Relaxed structures from a DFT study of an O vacancy holding one H in amorphous Ga-Zn oxide (Ga:Zn = 1:2)

They can include metastable forms and reference structures, such as a clean host or a free molecule. Learned potentials proposed many of the starting structures, and made any amorphous part.

A periodic cell (Ga24O84Zn48), relaxed in r2SCAN:
156
Lattice="12.5407 0 0 0 12.5407 0 0 0 12.5407" pbc="T T T"
O 6.991 11.566 0.035
O 11.842 0.637 0.066
Zn 11.214 7.268 0.083
Zn 2.173 11.094 0.115
Ga 7.27 7.708 0.256
O 6.836 3.077 0.374
O 0.395 10.347 0.398
O 8.953 1.3 0.551
Zn 0.987 3.948 0.558
Ga 5.629 10.494 0.592
O 4.537 1.46 0.933
O 9.603 6.494 0.894
Ga 10.18 4.74 0.984
O 1.872 5.658 1.037
Ga 11.693 11.574 1.011
O 10.015 10.907 1.052
Zn 2.669 1.101 1.167
Zn 7.04 4.796 1.222
Zn 8.42 11.994 1.226
Ga 3.194 6.946 1.34
O 11.896 4.533 1.602
Zn 12.097 1.712 1.714
O 12.182 7.442 1.728
Zn 0.729 8.977 1.707
O 1.404 2.461 1.874
O 8.889 3.967 2.136
O 7.357 7.921 2.091
O 2.578 8.468 2.094
Ga 8.904 2.091 2.204
O 2.455 11.927 2.151
O 4.717 6.683 2.331
O 5.321 10.046 2.349
Zn 5.41 2.115 2.505
Ga 0.23 5.915 2.566
O 12.25 12.335 2.633
O 4.101 3.614 2.741
Zn 9.19 7.384 2.708
Ga 5.698 8.279 2.85
O 10.558 1.754 2.931
O 7.284 1.826 3.043
O 6.601 4.873 3.1
Zn 4.105 11.343 3.099
O 8.057 11.611 3.121
Ga 2.314 3.388 3.225
Ga 4.837 5.157 3.442
O 0.564 9.774 3.496
O 1.506 4.979 3.582
Ga 1.239 11.515 3.551
O 9.892 8.904 3.651
O 5.098 0.377 3.787
Ga 8.2 4.559 3.908
Ga 6.971 0.249 3.986
Zn 2.377 8.932 3.967
O 9.254 5.991 4.07
Ga 11.197 0.461 4.16
Zn 11.703 8.619 4.231
Ga 9.004 10.388 4.215
O 12.234 6.697 4.303
O 2.866 10.771 4.514
O 5.3 8.274 4.62
O 2.482 2.451 4.806
O 10.347 11.495 4.912
O 0.413 12.409 5.038
O 4.095 5.418 5.055
Zn 4.119 1.221 5.246
Zn 1.29 5.953 5.253
Zn 10.709 5.988 5.312
O 8.172 3.524 5.418
O 2.18 7.749 5.488
O 7.839 10.233 5.602
O 7.309 0.706 5.724
O 10.734 1.441 5.693
Zn 4.138 7.213 5.698
Zn 1.28 1.348 5.895
O 5.073 2.775 5.868
Zn 3.441 3.856 5.984
Zn 6.309 9.172 5.973
Zn 10.004 3.119 6.141
O 11.496 4.37 6.078
O 12.202 9.171 6.142
Ga 6.835 2.464 6.186
Zn 11.975 11.064 6.167
Zn 3.414 11.054 6.359
Zn 9.649 0.154 6.503
O 2.983 0.457 6.656
O 1.804 4.808 6.819
O 5.308 10.754 6.808
Ga 1.342 8.638 6.902
Zn 7.083 11.598 6.903
O 10.081 6.743 7.003
Ga 0.174 3.935 7.368
O 0.611 2.174 7.481
O 6.71 7.954 7.457
O 2.151 10.123 7.514
O 3.904 7.177 7.589
Zn 11.222 8.23 7.561
Zn 8.504 7.604 7.708
O 11.247 11.721 7.824
O 8.596 12.123 7.917
O 6.793 2.3 8.038
O 9.553 3.341 8.046
O 0.488 7.537 8.117
Zn 2.699 5.923 8.179
Zn 10.056 5.198 8.296
Zn 12.071 0.818 8.43
Ga 2.713 0.845 8.461
O 9.763 9.142 8.541
Ga 5.372 7.494 8.631
Zn 5.112 10.737 8.746
Ga 9.77 11.012 8.804
O 3.384 2.491 8.946
O 11.902 4.639 8.958
Zn 5.257 2.263 9.114
Ga 8.286 2.593 9.074
O 1.211 0.123 9.266
Zn 2.018 10.84 9.313
O 3.755 12.007 9.269
O 8.963 6.418 9.418
Zn 0.289 6.237 9.514
O 6.794 11.063 9.641
O 5.72 6.078 9.698
O 4.984 8.973 9.674
O 2.155 5.403 9.875
O 11.491 1.616 10.081
Zn 9.697 7.974 10.207
Zn 7.488 5.61 10.345
Zn 2.607 3.557 10.41
O 7.648 3.731 10.385
O 8.532 1.362 10.486
Zn 11.562 3.469 10.575
O 9.845 11.388 10.584
Zn 6.735 9.493 10.652
O 5.525 1.289 10.8
O 2.001 9.657 10.811
Zn 7.165 12.512 10.794
Zn 4.048 0.002 11.142
Zn 0.665 1.11 11.091
Zn 10.295 0.612 11.248
Zn 0.306 8.991 11.198
O 0.164 6.908 11.31
Zn 3.835 8.958 11.27
O 0.901 3.2 11.364
Zn 4.892 5.741 11.4
O 10.974 8.772 11.385
O 4.202 3.927 11.544
O 8.282 8.608 11.5
Zn 1.908 6.22 11.638
Ga 8.376 2.731 11.845
O 2.275 0.419 11.923
Zn 9.605 10.058 11.945
O 10.047 3.729 11.971
O 3.602 7.125 12.053
Ga 5.23 2.548 12.165
O 4.081 10.847 12.195
O 6.786 6 12.298
O 5.817 8.813 12.36

A periodic cell (Ga24HO83Zn48, charge +1), relaxed in r2SCAN:
156
Lattice="12.5407 0 0 0 12.5407 0 0 0 12.5407" pbc="T T T"
O 7.004 11.515 0.05
O 11.847 0.595 0.089
Zn 11.268 7.205 0.071
Zn 2.156 11.049 0.054
Ga 7.265 7.726 0.202
O 6.829 3.049 0.44
O 0.39 10.288 0.401
O 8.923 1.214 0.618
Zn 0.994 3.92 0.576
Ga 5.601 10.464 0.553
O 4.522 1.46 0.943
O 9.637 6.444 0.869
Ga 10.177 4.684 0.997
O 1.973 5.57 1.012
Ga 11.693 11.521 1.025
O 10.006 10.861 1.089
Zn 2.661 1.062 1.179
Zn 7.058 4.779 1.274
Ga 3.231 6.901 1.332
Zn 8.39 11.89 1.328
O 11.897 4.492 1.619
Zn 12.109 1.662 1.741
O 12.216 7.381 1.744
Zn 0.773 8.92 1.706
O 1.405 2.428 1.895
O 7.38 7.946 2.041
O 2.603 8.393 2.138
Ga 8.918 2.042 2.248
O 8.898 3.915 2.172
O 2.444 11.892 2.155
O 4.771 6.662 2.325
O 5.294 10.024 2.308
Zn 5.444 2.076 2.504
Ga 0.175 5.867 2.639
O 4.121 3.579 2.746
Zn 9.206 7.333 2.654
O 12.234 12.273 2.655
Ga 5.718 8.27 2.811
O 10.574 1.716 2.97
O 7.304 1.715 3.086
Zn 4.092 11.322 3.084
Ga 2.329 3.378 3.222
O 6.62 4.825 3.153
O 7.947 11.399 3.264
Ga 4.851 5.126 3.431
O 0.608 9.727 3.497
O 1.482 4.947 3.602
O 9.963 8.836 3.579
Ga 1.238 11.479 3.56
O 5.088 0.338 3.825
Ga 8.227 4.515 3.95
Ga 6.942 0.172 4.05
Zn 2.404 8.896 4.003
O 9.263 5.964 4.051
Ga 11.201 0.414 4.186
Zn 11.751 8.586 4.219
Ga 9.025 10.211 4.279
O 12.241 6.659 4.379
O 2.882 10.751 4.532
O 5.314 8.364 4.599
O 2.496 2.468 4.825
O 10.271 11.455 4.935
O 4.03 5.438 4.996
O 0.402 12.385 5.051
Zn 4.112 1.244 5.247
Zn 1.386 5.97 5.266
O 8.211 3.449 5.442
Zn 10.638 6.091 5.365
O 2.226 7.768 5.591
O 10.709 1.369 5.734
Zn 4.204 7.221 5.671
O 7.34 0.603 5.8
Zn 6.17 9.571 5.765
O 8.063 9.65 5.774
Zn 1.265 1.356 5.882
O 5.116 2.772 5.882
Zn 3.474 3.87 5.996
O 12.159 9.188 6.127
Ga 6.863 2.414 6.219
Zn 10.053 3.059 6.21
Zn 11.897 11.088 6.206
Zn 9.353 0.16 6.292
O 11.381 4.507 6.316
Zn 3.334 11.102 6.372
O 2.964 0.484 6.658
O 5.327 10.912 6.837
O 1.882 4.868 6.878
Ga 1.269 8.67 6.934
O 9.809 6.859 7.004
Zn 8.224 8.253 7.217
O 0.58 2.221 7.44
Ga 0.257 4.006 7.42
O 4.369 6.982 7.53
Zn 11.109 8.226 7.517
O 2.207 10.079 7.575
Zn 6.914 11.846 7.591
O 11.431 11.638 7.958
O 8.72 12.168 7.956
O 6.821 2.099 8.067
O 9.53 3.323 8.094
Zn 10.192 5.172 8.102
Zn 3.062 5.907 8.23
O 0.349 7.639 8.16
Zn 12.056 0.866 8.416
Ga 2.732 0.893 8.462
Ga 5.899 7.506 8.467
O 9.665 9.203 8.493
H 8.55 6.565 8.812
Zn 4.859 10.584 8.761
Ga 9.898 11.057 8.825
O 3.426 2.532 8.929
O 11.952 4.671 9.007
Ga 8.313 2.5 9.113
Zn 5.297 2.303 9.188
O 1.218 0.213 9.27
Zn 1.912 10.912 9.325
O 3.724 12.024 9.263
Zn 0.395 6.275 9.486
O 6.645 11.173 9.541
O 9.088 6.254 9.566
O 5.075 8.869 9.579
O 5.946 6.143 9.708
O 2.242 5.44 9.82
O 11.473 1.618 10.098
Zn 9.675 8.066 10.106
Zn 2.619 3.572 10.405
O 7.56 3.583 10.419
O 8.547 1.28 10.536
Zn 7.539 5.447 10.539
Zn 6.754 9.525 10.547
Zn 11.55 3.474 10.573
O 9.87 11.341 10.619
O 5.516 1.278 10.845
O 2.009 9.663 10.778
Zn 7.121 12.498 10.865
Zn 4.027 0.009 11.141
Zn 0.661 1.129 11.101
Zn 0.326 8.939 11.172
Zn 3.864 8.911 11.179
Zn 10.317 0.567 11.276
Zn 4.927 5.791 11.304
O 0.238 6.885 11.32
O 0.92 3.211 11.355
O 8.273 8.62 11.422
O 10.983 8.699 11.358
O 4.271 3.948 11.464
Zn 1.962 6.155 11.644
O 2.257 0.394 11.932
Ga 8.356 2.633 11.904
O 10.003 3.676 11.985
O 3.638 7.12 12.039
Zn 9.65 10.002 11.975
O 4.075 10.823 12.136
Ga 5.223 2.564 12.19
O 5.824 8.816 12.274
O 6.816 5.979 12.351

A periodic cell (Ga24HO83Zn48, charge +1), relaxed in HSE06:
156
Lattice="12.5407 0 0 0 12.5407 0 0 0 12.5407" pbc="T T T"
Zn 2.144 11.053 0.027
O 11.85 0.579 0.091
Zn 11.28 7.201 0.084
O 6.993 11.521 0.06
Ga 7.253 7.74 0.2
O 6.838 3.056 0.434
O 0.39 10.279 0.414
O 8.918 1.22 0.627
Zn 1.001 3.926 0.594
Ga 5.595 10.468 0.555
O 4.521 1.485 0.947
O 9.656 6.433 0.892
Ga 10.178 4.676 1.013
O 2.043 5.533 0.965
Ga 11.691 11.511 1.027
O 10.003 10.866 1.076
Zn 2.665 1.059 1.18
Zn 7.062 4.783 1.264
Ga 3.236 6.897 1.322
Zn 8.387 11.889 1.33
O 11.895 4.494 1.635
Zn 12.114 1.638 1.745
O 12.256 7.361 1.739
Zn 0.788 8.915 1.719
O 1.404 2.427 1.902
O 7.366 7.952 2.036
O 2.612 8.377 2.142
O 8.903 3.912 2.19
O 2.439 11.904 2.169
Ga 8.92 2.044 2.253
O 4.77 6.666 2.321
O 5.284 10.026 2.305
Zn 5.443 2.078 2.511
Ga 0.13 5.86 2.676
Zn 9.182 7.333 2.666
O 12.225 12.259 2.656
O 4.115 3.582 2.762
Ga 5.707 8.275 2.809
O 10.574 1.701 2.965
O 7.309 1.716 3.087
O 6.612 4.824 3.141
Zn 4.088 11.332 3.09
Ga 2.323 3.386 3.219
O 7.946 11.41 3.277
Ga 4.847 5.133 3.419
O 0.612 9.726 3.501
O 1.482 4.963 3.585
O 9.961 8.84 3.573
Ga 1.234 11.478 3.559
O 5.092 0.344 3.832
Ga 8.206 4.514 3.952
Zn 2.41 8.903 4
Ga 6.943 0.184 4.056
O 9.23 5.965 4.064
Ga 11.194 0.408 4.186
Zn 11.747 8.593 4.222
Ga 9.023 10.212 4.274
O 12.215 6.653 4.389
O 2.879 10.754 4.531
O 5.31 8.36 4.596
O 2.491 2.476 4.818
O 10.271 11.449 4.93
O 4.036 5.438 4.986
O 0.397 12.392 5.04
Zn 4.113 1.256 5.251
Zn 1.385 5.976 5.257
O 8.194 3.454 5.444
Zn 10.612 6.074 5.37
O 2.223 7.768 5.586
O 10.682 1.363 5.719
Zn 4.206 7.213 5.671
O 7.332 0.614 5.805
Zn 6.175 9.544 5.778
O 8.065 9.635 5.758
Zn 1.269 1.357 5.877
O 5.116 2.773 5.898
Zn 3.474 3.872 5.972
O 12.164 9.191 6.129
Ga 6.86 2.42 6.234
Zn 10.042 3.051 6.211
Zn 11.895 11.093 6.201
Zn 9.339 0.147 6.28
O 11.37 4.497 6.314
Zn 3.335 11.103 6.37
O 2.964 0.486 6.658
O 5.329 10.896 6.838
O 1.867 4.865 6.866
Ga 1.27 8.669 6.926
O 9.819 6.856 7.014
Zn 8.249 8.248 7.204
O 0.562 2.225 7.42
Ga 0.246 4.004 7.411
O 4.361 6.977 7.53
Zn 11.124 8.22 7.517
O 2.204 10.075 7.566
Zn 6.916 11.829 7.602
O 8.726 12.13 7.939
O 11.439 11.643 7.954
O 6.819 2.124 8.079
O 9.521 3.319 8.093
Zn 10.19 5.161 8.109
Zn 3.039 5.901 8.206
O 0.366 7.631 8.151
Zn 12.066 0.87 8.425
Ga 2.742 0.888 8.461
Ga 5.885 7.497 8.468
O 9.69 9.198 8.497
H 8.557 6.564 8.808
Zn 4.864 10.579 8.757
Ga 9.915 11.05 8.817
O 3.424 2.522 8.934
O 11.957 4.671 9.001
Ga 8.31 2.51 9.123
Zn 5.296 2.325 9.207
O 1.229 0.224 9.27
Zn 1.907 10.915 9.308
O 3.721 12.017 9.258
Zn 0.402 6.271 9.488
O 6.638 11.181 9.548
O 9.086 6.258 9.563
O 5.075 8.865 9.578
O 5.942 6.132 9.699
O 2.25 5.441 9.815
O 11.478 1.621 10.103
Zn 9.66 8.071 10.112
Zn 2.626 3.578 10.407
O 7.585 3.591 10.432
O 8.547 1.286 10.541
Zn 7.535 5.454 10.534
Zn 6.746 9.528 10.545
Zn 11.569 3.473 10.579
O 9.889 11.337 10.607
O 1.994 9.686 10.778
O 5.512 1.281 10.852
Zn 7.114 12.506 10.875
Zn 4.024 0.006 11.134
Zn 0.664 1.136 11.108
Zn 0.32 8.938 11.181
Zn 3.857 8.925 11.174
Zn 10.323 0.562 11.266
Zn 4.927 5.797 11.3
O 0.253 6.896 11.315
O 0.927 3.217 11.367
O 4.296 3.942 11.441
O 8.264 8.628 11.425
O 10.976 8.682 11.367
Zn 1.978 6.165 11.633
O 2.261 0.397 11.935
Ga 8.37 2.635 11.911
O 10.011 3.674 12.004
O 3.648 7.138 12.033
Zn 9.659 10.004 11.964
O 4.074 10.825 12.136
Ga 5.233 2.567 12.193
O 6.824 5.995 12.349
O 5.826 8.831 12.274

A periodic cell (Ga24HO83Zn48, charge +1), relaxed in r2SCAN:
156
Lattice="12.5407 0 0 0 12.5407 0 0 0 12.5407" pbc="T T T"
O 6.99 11.52 0.024
O 11.814 0.634 0.057
Zn 11.274 7.222 0.095
Zn 2.177 11.076 0.112
Ga 7.248 7.754 0.189
O 6.814 3.09 0.43
O 0.401 10.338 0.401
O 8.899 1.279 0.608
Zn 1.025 3.939 0.564
Ga 5.594 10.482 0.58
O 9.641 6.449 0.86
O 4.544 1.45 0.977
Ga 10.193 4.696 0.984
O 1.917 5.632 1.044
Ga 11.7 11.571 1.011
O 10.007 10.924 1.052
Zn 2.673 1.088 1.187
Zn 7.07 4.831 1.24
Zn 8.397 11.979 1.241
Ga 3.209 6.946 1.353
O 11.913 4.496 1.607
Zn 12.108 1.716 1.713
Zn 0.739 8.961 1.708
O 12.222 7.401 1.757
O 1.423 2.457 1.896
O 7.378 7.95 2.036
O 2.587 8.46 2.118
Ga 8.914 2.084 2.249
O 8.9 3.949 2.156
O 2.465 11.914 2.163
O 5.314 10.044 2.343
O 4.735 6.706 2.367
Zn 5.455 2.111 2.522
Ga 0.232 5.873 2.609
Zn 9.205 7.315 2.641
O 12.262 12.336 2.628
O 4.139 3.606 2.762
Ga 5.737 8.284 2.841
O 10.579 1.758 2.958
O 7.309 1.785 3.118
O 6.63 4.877 3.123
Zn 4.105 11.346 3.112
O 7.979 11.511 3.148
Ga 2.348 3.389 3.237
Ga 4.864 5.158 3.445
O 9.986 8.858 3.475
O 0.575 9.767 3.501
O 1.53 4.97 3.612
Ga 1.238 11.509 3.551
O 5.112 0.356 3.853
Ga 8.22 4.546 3.94
Ga 6.971 0.211 4.045
Zn 2.369 8.919 3.988
Ga 9.111 10.316 4.03
O 9.285 5.971 4.051
Ga 11.215 0.465 4.172
Zn 11.741 8.562 4.209
O 12.251 6.655 4.36
O 2.873 10.764 4.533
O 5.406 8.342 4.647
O 2.533 2.477 4.835
O 10.334 11.461 4.832
O 0.402 12.42 5.042
O 4.125 5.435 5.054
Zn 4.137 1.248 5.284
Zn 1.35 5.957 5.293
O 8.198 3.492 5.45
Zn 10.687 5.978 5.356
O 2.227 7.766 5.547
O 8.06 9.84 5.544
O 10.655 1.369 5.739
Zn 4.203 7.241 5.679
O 7.371 0.622 5.798
Zn 6.182 9.582 5.823
Zn 1.292 1.369 5.878
O 5.124 2.758 6.001
Zn 3.488 3.886 6.023
O 11.512 4.373 6.146
O 12.152 9.165 6.127
Ga 6.891 2.412 6.212
Zn 10.055 3.097 6.195
Zn 11.925 11.064 6.159
Zn 9.445 0.088 6.346
H 8.37 10.355 6.343
Zn 3.337 11.092 6.378
O 2.966 0.476 6.668
O 5.321 10.929 6.848
O 1.893 4.858 6.889
Ga 1.282 8.647 6.912
O 9.888 6.693 7.006
Ga 0.253 3.975 7.401
O 0.637 2.19 7.475
Zn 11.131 8.117 7.487
O 8.614 11.46 7.539
O 4.26 7.12 7.563
O 2.166 10.088 7.558
Zn 6.821 12.11 7.667
O 11.285 11.702 7.849
Zn 8.278 7.518 7.872
O 6.848 1.874 8.075
O 9.474 3.326 8.065
O 0.406 7.536 8.085
Zn 3.013 5.952 8.245
Zn 10.066 5.178 8.31
Zn 12.051 0.842 8.4
Ga 2.678 0.887 8.464
Ga 5.819 7.454 8.535
O 9.773 9.012 8.583
Zn 4.879 10.597 8.758
Ga 9.877 10.869 8.761
O 3.413 2.506 8.952
O 11.919 4.638 8.972
Ga 8.273 2.546 9.126
Zn 5.277 2.231 9.157
O 1.184 0.155 9.277
Zn 1.939 10.874 9.338
O 3.711 12.026 9.263
Zn 0.364 6.237 9.478
O 9.018 6.31 9.539
O 6.625 11.287 9.54
O 5.129 8.904 9.617
O 5.751 6.021 9.69
O 2.217 5.434 9.839
O 11.473 1.627 10.061
Zn 9.736 7.9 10.259
Zn 2.612 3.576 10.408
O 7.499 3.621 10.395
Zn 7.499 5.529 10.395
O 8.542 1.314 10.526
Zn 6.796 9.614 10.55
O 9.796 11.356 10.513
Zn 11.551 3.475 10.578
O 2.031 9.627 10.784
Zn 7.086 0.026 10.904
O 5.487 1.308 10.865
Zn 4.008 0.016 11.138
Zn 0.652 1.129 11.096
Zn 10.314 0.562 11.197
Zn 0.339 8.948 11.192
Zn 3.894 8.917 11.207
O 0.204 6.882 11.299
O 0.902 3.211 11.356
Zn 4.898 5.753 11.376
O 8.272 8.672 11.444
O 11.002 8.751 11.425
O 4.172 3.949 11.586
Zn 1.944 6.196 11.644
O 2.251 0.419 11.943
Ga 8.34 2.691 11.891
Zn 9.645 10.057 11.934
O 9.998 3.693 11.967
O 3.623 7.127 12.066
Ga 5.196 2.581 12.221
O 4.071 10.851 12.162
O 6.801 6.014 12.306
O 5.807 8.848 12.285

A periodic cell (Ga24HO83Zn48, charge +1), relaxed in HSE06:
156
Lattice="12.5407 0 0 0 12.5407 0 0 0 12.5407" pbc="T T T"
O 6.979 11.526 0.033
O 11.818 0.618 0.058
Zn 11.281 7.223 0.107
Zn 2.162 11.078 0.079
Ga 7.237 7.766 0.189
O 6.823 3.096 0.424
O 0.396 10.329 0.412
O 8.89 1.282 0.62
Zn 1.029 3.939 0.579
Ga 5.588 10.485 0.583
O 9.657 6.438 0.88
O 4.543 1.474 0.979
Ga 10.194 4.689 0.999
O 1.953 5.615 1.017
O 10.002 10.928 1.037
Ga 11.695 11.56 1.013
Zn 2.679 1.081 1.187
Zn 7.074 4.834 1.233
Zn 8.39 11.975 1.247
Ga 3.213 6.941 1.347
O 11.913 4.5 1.615
Zn 12.113 1.69 1.717
Zn 0.756 8.96 1.719
O 12.253 7.392 1.752
O 1.423 2.453 1.902
O 7.363 7.954 2.032
O 2.594 8.444 2.127
O 8.905 3.945 2.174
O 2.459 11.92 2.173
Ga 8.917 2.084 2.255
O 5.303 10.042 2.341
O 4.733 6.709 2.368
Zn 5.455 2.114 2.526
Ga 0.208 5.87 2.626
O 12.251 12.322 2.628
Zn 9.183 7.316 2.652
O 4.133 3.607 2.775
Ga 5.728 8.288 2.846
O 10.58 1.745 2.954
O 7.313 1.78 3.12
O 6.622 4.871 3.113
Zn 4.1 11.352 3.116
Ga 2.343 3.393 3.234
O 7.976 11.513 3.166
Ga 4.861 5.161 3.437
O 9.98 8.861 3.474
O 0.579 9.767 3.505
Ga 1.234 11.508 3.549
O 1.528 4.977 3.598
O 5.114 0.36 3.858
Ga 8.2 4.543 3.944
Zn 2.37 8.926 3.99
Ga 9.108 10.314 4.035
Ga 6.967 0.217 4.051
O 9.25 5.973 4.064
Ga 11.213 0.462 4.173
Zn 11.738 8.566 4.207
O 12.232 6.65 4.358
O 2.869 10.767 4.532
O 5.411 8.332 4.651
O 2.528 2.481 4.829
O 10.331 11.46 4.827
O 4.13 5.432 5.046
O 0.398 12.426 5.03
Zn 4.136 1.26 5.285
Zn 1.343 5.962 5.281
Zn 10.667 5.966 5.351
O 8.183 3.491 5.45
O 2.222 7.766 5.545
O 8.081 9.828 5.557
O 10.638 1.362 5.728
Zn 4.2 7.231 5.679
O 7.361 0.627 5.805
Zn 1.298 1.367 5.877
Zn 6.218 9.514 5.871
O 5.125 2.758 6.008
Zn 3.487 3.887 6.002
O 11.497 4.369 6.144
O 12.157 9.169 6.125
Ga 6.886 2.417 6.226
Zn 10.046 3.087 6.199
Zn 11.917 11.07 6.156
Zn 9.418 0.084 6.318
H 8.388 10.347 6.348
Zn 3.346 11.087 6.375
O 2.972 0.474 6.668
O 5.331 10.893 6.849
O 1.877 4.856 6.877
Ga 1.281 8.65 6.907
O 9.9 6.697 7.003
Ga 0.24 3.975 7.391
O 0.62 2.196 7.456
Zn 11.141 8.12 7.486
O 8.626 11.452 7.532
O 4.246 7.114 7.563
O 2.17 10.083 7.55
Zn 6.828 12.073 7.659
Zn 8.286 7.515 7.849
O 11.3 11.701 7.852
O 6.85 1.905 8.082
O 9.469 3.326 8.068
O 0.417 7.543 8.087
Zn 2.982 5.948 8.222
Zn 10.064 5.179 8.308
Zn 12.062 0.846 8.406
Ga 2.695 0.88 8.464
Ga 5.794 7.454 8.533
O 9.79 9.021 8.579
Zn 4.886 10.594 8.758
Ga 9.891 10.873 8.752
O 3.416 2.496 8.957
O 11.923 4.642 8.966
Ga 8.274 2.553 9.135
Zn 5.283 2.251 9.172
O 1.198 0.169 9.275
Zn 1.937 10.878 9.321
O 3.713 12.02 9.261
Zn 0.37 6.236 9.48
O 9.017 6.316 9.529
O 6.627 11.291 9.541
O 5.122 8.902 9.619
O 5.761 6.022 9.68
O 2.223 5.438 9.837
O 11.478 1.628 10.065
Zn 9.711 7.918 10.25
Zn 2.621 3.583 10.408
O 7.522 3.628 10.406
Zn 7.503 5.534 10.39
O 8.542 1.32 10.532
O 9.806 11.355 10.501
Zn 11.568 3.473 10.578
Zn 6.783 9.615 10.552
O 2.016 9.656 10.79
Zn 7.083 0.03 10.909
O 5.487 1.312 10.87
Zn 4.008 0.015 11.135
Zn 0.656 1.136 11.1
Zn 10.319 0.558 11.188
Zn 0.33 8.945 11.195
Zn 3.885 8.929 11.209
O 0.216 6.896 11.295
O 0.91 3.216 11.365
Zn 4.905 5.763 11.368
O 8.261 8.679 11.447
O 10.991 8.735 11.429
O 4.196 3.949 11.567
Zn 1.954 6.204 11.638
O 2.255 0.42 11.944
Ga 8.352 2.692 11.899
Zn 9.652 10.057 11.922
O 10.006 3.691 11.985
O 3.63 7.139 12.065
Ga 5.207 2.586 12.221
O 4.071 10.854 12.164
O 6.806 6.029 12.306
O 5.807 8.86 12.284

A periodic cell (Ga24HO83Zn48, charge +1), relaxed in r2SCAN:
156
Lattice="12.5407 0 0 0 12.5407 0 0 0 12.5407" pbc="T T T"
Zn 11.207 7.211 0.017
O 11.844 0.624 0.125
Zn 2.122 11.037 0.05
O 6.984 11.479 0.067
Ga 7.276 7.693 0.205
O 6.825 3.081 0.419
O 0.361 10.302 0.41
O 8.89 1.205 0.586
Zn 0.999 3.893 0.553
Ga 5.58 10.44 0.595
O 9.605 6.442 0.892
O 4.505 1.455 1.026
Ga 10.159 4.682 0.953
O 1.89 5.613 1.044
Ga 11.684 11.541 1.045
O 10.008 10.85 1.087
Zn 2.643 1.03 1.218
Zn 7.07 4.807 1.27
Zn 8.391 11.867 1.32
Ga 3.214 6.909 1.354
O 11.89 4.484 1.557
O 12.169 7.391 1.683
Zn 0.721 8.929 1.712
Zn 12.096 1.687 1.78
O 1.405 2.43 1.899
O 7.378 7.901 2.057
Ga 8.9 2.037 2.213
O 8.904 3.914 2.17
O 2.55 8.378 2.167
O 2.431 11.878 2.198
O 4.751 6.667 2.348
O 5.286 10.015 2.353
Ga 0.279 5.88 2.504
Zn 5.414 2.077 2.589
Zn 9.206 7.301 2.691
O 12.226 12.285 2.682
O 4.13 3.597 2.767
Ga 5.727 8.258 2.829
O 10.538 1.701 2.979
O 7.295 1.714 3.077
Zn 4.072 11.309 3.123
Ga 2.338 3.353 3.237
O 6.637 4.853 3.157
O 7.945 11.382 3.259
Ga 4.864 5.138 3.458
O 0.569 9.726 3.513
O 1.502 4.927 3.576
Ga 1.22 11.47 3.589
O 9.904 8.802 3.664
O 5.088 0.32 3.857
Ga 8.241 4.497 3.948
Ga 6.948 0.162 4.032
Zn 2.35 8.886 4.029
O 9.288 5.941 4.131
Ga 11.189 0.408 4.204
Zn 11.717 8.569 4.237
O 12.338 6.684 4.281
Ga 8.996 10.214 4.324
O 5.345 8.376 4.625
O 2.866 10.729 4.569
O 2.513 2.45 4.839
O 10.272 11.435 4.949
O 4.046 5.468 5.024
O 0.403 12.371 5.082
Zn 10.877 5.815 5.188
Zn 1.45 5.954 5.223
Zn 4.131 1.227 5.296
O 8.225 3.447 5.456
O 2.211 7.77 5.629
Zn 4.207 7.261 5.696
Zn 6.068 9.739 5.696
O 7.364 0.603 5.771
O 10.711 1.328 5.764
O 5.149 2.796 5.819
O 7.973 9.798 5.837
Zn 1.283 1.336 5.907
Zn 3.496 3.869 5.996
O 11.569 4.282 6.094
O 12.105 9.173 6.144
Ga 6.874 2.4 6.2
Zn 10.08 3.04 6.215
Zn 11.894 11.087 6.234
Zn 9.341 0.121 6.294
Zn 3.284 11.114 6.416
O 2.984 0.502 6.705
H 9.192 6.779 6.663
O 1.919 4.865 6.873
O 10.102 6.611 6.942
O 5.297 11.035 6.856
Ga 1.217 8.658 6.96
Ga 0.298 3.961 7.379
O 0.66 2.187 7.495
O 4.335 7.059 7.563
Zn 11.041 8.283 7.558
Zn 7.832 8.853 7.588
O 2.134 10.09 7.587
Zn 6.838 12.148 7.668
O 6.776 1.902 8.036
O 11.446 11.609 8.006
O 8.721 12.222 7.99
O 9.501 3.274 8.079
Zn 3.06 5.915 8.231
O 0.27 7.664 8.199
Zn 12.098 0.843 8.447
Zn 10.074 5.101 8.409
Ga 2.801 0.941 8.514
O 9.582 9.228 8.49
Ga 5.808 7.589 8.568
Zn 4.9 10.622 8.761
O 11.964 4.615 8.942
Ga 9.886 11.106 8.869
O 3.543 2.564 8.974
Ga 8.282 2.396 9.052
O 1.266 0.247 9.31
Zn 1.921 10.929 9.344
O 3.727 12.016 9.301
Zn 5.447 2.541 9.41
Zn 0.349 6.241 9.468
O 6.679 11.183 9.546
O 5.899 6.152 9.702
O 5.008 8.937 9.665
O 2.224 5.449 9.817
O 9.253 6.128 9.766
O 11.457 1.592 10.116
Zn 9.583 7.929 10.099
O 7.331 3.525 10.247
Zn 2.63 3.588 10.388
Zn 7.586 5.458 10.351
O 8.522 1.294 10.541
Zn 11.555 3.453 10.544
Zn 6.728 9.562 10.622
O 9.84 11.377 10.657
O 1.974 9.667 10.8
O 5.512 1.26 10.932
Zn 7.1 12.495 10.914
Zn 0.662 1.125 11.122
Zn 0.287 8.924 11.125
Zn 3.816 8.914 11.238
Zn 4.02 12.539 11.171
Zn 10.291 0.598 11.343
O 0.924 3.209 11.331
O 0.204 6.863 11.297
O 10.95 8.692 11.275
Zn 4.975 5.777 11.356
O 8.256 8.636 11.443
O 4.271 3.938 11.496
Zn 1.937 6.187 11.634
Ga 8.281 2.661 11.848
O 9.917 3.676 11.937
O 2.254 0.389 11.967
Zn 9.667 9.983 11.963
O 3.623 7.093 12.065
O 4.053 10.81 12.183
Ga 5.186 2.547 12.27
O 6.829 5.957 12.307
O 5.809 8.787 12.33
